Relaxed point defects in ScHf3Sn4Pt4 (P-43m)

Each is one defect in a periodic cell, named by the atoms that it adds and removes. Nearby atoms may have rearranged, and its site needn't be the most stable one. Unless it was free, the lattice is the bulk crystal's, which may come from another functional.

One Hf vacancy (Hf11Pt16Sc4Sn16), relaxed in r2SCAN:
47
Lattice="6.3571 -6.3571 -6.3571 6.3571 6.3571 -6.3571 6.3571 6.3571 6.3571" pbc="T T T"
Sn 12.714 0.021 -9.536
Pt 7.975 -1.595 -7.966
Pt 11.101 1.603 -7.96
Hf 9.531 -3.155 -6.361
Sc 6.382 0.005 -6.362
Sn 9.539 0.001 -6.358
Hf 9.54 3.202 -6.353
Sn 12.714 3.179 -6.378
Sn 6.357 -3.179 -6.336
Pt 11.095 -1.6 -4.757
Pt 7.975 1.608 -4.762
Pt 17.453 4.749 -4.762
Pt 11.096 4.762 -4.749
Sn 3.209 -3.179 -3.179
Sn 9.505 -3.179 -3.179
Hf 3.183 0.004 -3.155
Sn 6.357 -0.021 -3.179
Hf 9.531 0.004 -3.202
Sn 3.179 3.179 -3.179
Hf 6.357 3.179 -3.179
Sn 9.536 3.179 -3.179
Hf 12.714 3.179 -3.179
Hf 9.531 6.353 -3.155
Sn 12.714 6.363 -3.179
Hf 15.897 6.353 -3.202
Pt 1.619 -1.6 -1.6
Pt 7.97 -1.603 -1.603
Pt 4.739 1.608 -1.595
Pt 11.096 1.595 -1.608
Pt 7.975 4.749 -1.595
Pt 11.095 7.957 -1.6
Sn 3.175 0.001 0.001
Sc 6.332 0.005 0.005
Sn 9.532 -0.001 -0.001
Sc 12.689 -0.005 -0.005
Sn 6.357 3.179 0.006
Hf 9.54 3.155 -0.004
Sc 6.382 6.352 0.005
Sn 9.539 6.356 0.001
Hf 9.531 9.512 0.004
Sn 12.714 9.536 -0.006
Pt 1.613 1.603 1.603
Pt 7.976 1.6 1.6
Pt 11.101 4.754 1.603
Pt 7.975 7.952 1.608
Hf 6.357 3.179 3.179
Sn 6.357 6.351 3.179
